Relaxed surfaces of LaPd2Ga3 (P6/mmm)

Miller indices refer to the conventional cell with roughly a = 5.5 Å, c = 4.3 Å. A slab's termination, or an adsorbate's site, needn't be the most stable one. Unless it was free, the lattice is the bulk crystal's, which may come from another functional.

A (10-10) slab (6 Ga, 2 La and 4 Pd atoms), relaxed in RPBE with the first 5 atoms held:
12
Lattice="4.3754 0 0 0 5.5336 0 0 0 23.6271" pbc="T T F"
Ga 2.188 0 11.015
La 0 2.767 11.015
Pd 0 0 12.612
Ga 2.188 1.383 13.411
Ga 2.188 4.15 13.411
Pd 0 2.767 8.184
Ga 2.188 1.371 8.519
Ga 2.188 4.163 8.519
Pd 0 0 9.166
Pd 0 2.767 14.151
La 0 0 15.599
Ga 2.188 2.767 15.805

A (10-10) slab with H added as an adsorbate (12 Ga, 1 H, 4 La and 8 Pd atoms), relaxed in RPBE with the first 12 atoms held:
25
Lattice="4.3754 5.5336 0 -4.3754 5.5336 0 0 0 23.6271" pbc="T T F"
Pd 0 2.767 6.934
Pd 0 8.3 6.934
Ga -2.188 4.163 7.269
Ga 2.188 4.163 7.269
Ga -2.188 6.904 7.269
Ga 2.188 6.904 7.269
Pd 0 0 7.916
Pd 0 5.534 7.916
La 0 2.767 9.765
Ga -2.188 5.534 9.765
Ga 2.188 5.534 9.765
La 0 8.3 9.765
Pd 0.016 5.54 11.349
Pd 4.359 5.54 11.349
Ga -2.188 4.149 12.147
Ga 2.188 4.114 12.057
Ga -2.188 6.922 12.133
Ga 2.188 6.871 12.284
Pd 0.036 2.785 12.963
Pd -0.036 8.318 12.963
La -4.273 5.527 14.402
La -0.102 5.527 14.402
Ga -2.188 2.826 14.576
Ga 2.188 2.879 14.635
H -2.188 6.624 15.226

A (10-10) slab with H added as an adsorbate (12 Ga, 1 H, 4 La and 8 Pd atoms), relaxed in RPBE with the first 12 atoms held:
25
Lattice="4.3754 5.5336 0 -4.3754 5.5336 0 0 0 23.6271" pbc="T T F"
Pd 0 2.767 6.934
Pd 0 8.3 6.934
Ga -2.188 4.163 7.269
Ga 2.188 4.163 7.269
Ga -2.188 6.904 7.269
Ga 2.188 6.904 7.269
Pd 0 0 7.916
Pd 0 5.534 7.916
La 0 2.767 9.765
Ga -2.188 5.534 9.765
Ga 2.188 5.534 9.765
La 0 8.3 9.765
Pd -0.001 5.531 11.346
Pd 0 11.063 11.344
Ga 2.185 4.168 12.132
Ga 2.186 6.923 12.067
Ga -2.19 4.165 12.19
Ga -2.191 6.906 12.191
Pd -0.011 2.763 12.929
Pd 0.005 8.296 12.931
La -4.243 5.535 14.441
La -0.143 5.533 14.442
Ga 2.182 2.929 14.529
Ga 2.185 8.093 14.519
H -2.194 5.335 15.53

A (10-10) slab with H added as an adsorbate (12 Ga, 1 H, 4 La and 8 Pd atoms), relaxed in RPBE with the first 12 atoms held:
25
Lattice="4.3754 5.5336 0 -4.3754 5.5336 0 0 0 23.6271" pbc="T T F"
Pd 0 2.767 6.934
Pd 0 8.3 6.934
Ga -2.188 4.163 7.269
Ga 2.188 4.163 7.269
Ga -2.188 6.904 7.269
Ga 2.188 6.904 7.269
Pd 0 0 7.916
Pd 0 5.534 7.916
La 0 2.767 9.765
Ga -2.188 5.534 9.765
Ga 2.188 5.534 9.765
La 0 8.3 9.765
Pd 0 0.017 11.333
Pd 0 5.516 11.333
Ga -2.185 4.161 12.212
Ga 2.185 4.161 12.212
Ga -2.19 6.906 12.212
Ga 2.19 6.906 12.212
Pd 0 8.3 12.779
Pd 0 2.767 12.89
La 0 0.021 14.385
La 0 5.513 14.385
H 0 2.767 14.649
Ga -2.051 8.3 14.651
Ga 2.051 8.3 14.651

A (10-10) slab with CO added as an adsorbate (1 C, 12 Ga, 4 La, 1 O and 8 Pd atoms), relaxed in RPBE with the first 12 atoms held:
26
Lattice="4.3754 5.5336 0 -4.3754 5.5336 0 0 0 23.6271" pbc="T T F"
Pd 0 2.767 6.934
Pd 0 8.3 6.934
Ga -2.188 4.163 7.269
Ga 2.188 4.163 7.269
Ga -2.188 6.904 7.269
Ga 2.188 6.904 7.269
Pd 0 0 7.916
Pd 0 5.534 7.916
La 0 2.767 9.765
Ga -2.188 5.534 9.765
Ga 2.188 5.534 9.765
La 0 8.3 9.765
Pd 0.032 5.534 11.332
Pd 4.346 5.534 11.365
Ga -2.189 4.177 12.14
Ga -2.189 6.89 12.14
Ga 2.196 4.151 12.169
Ga 2.196 6.917 12.169
Pd 0.017 2.78 12.893
Pd 0.017 8.288 12.893
La -0.023 5.534 14.433
Ga -2.15 2.784 14.546
La 4.316 5.534 14.486
Ga -2.15 8.283 14.546
C 2.288 5.534 15.988
O 1.317 5.534 16.708

A (10-10) slab with CO added as an adsorbate (1 C, 12 Ga, 4 La, 1 O and 8 Pd atoms), relaxed in RPBE with the first 12 atoms held:
26
Lattice="4.3754 5.5336 0 -4.3754 5.5336 0 0 0 23.6271" pbc="T T F"
Ga -2.188 2.767 6.572
Ga 2.188 2.767 6.572
La 0 0 6.778
La 0 5.534 6.778
Pd 0 2.767 8.226
Pd 0 8.3 8.226
Ga -2.188 4.15 8.966
Ga 2.188 4.15 8.966
Ga -2.188 6.917 8.966
Ga 2.188 6.917 8.966
Pd 0 0 9.765
Pd 0 5.534 9.765
La 0.001 2.767 11.309
La 0.001 8.3 11.285
Ga -2.187 5.534 11.36
Ga 2.188 5.534 11.36
Pd 0.002 0.016 13.075
Pd 0.002 5.517 13.075
Ga -2.156 4.156 13.832
Ga 2.159 4.156 13.832
Ga -2.217 6.911 13.832
Ga 2.22 6.911 13.832
Pd 0.001 8.3 14.118
Pd 0.002 2.767 14.552
C -0.001 2.759 16.532
O -0.007 2.747 17.685
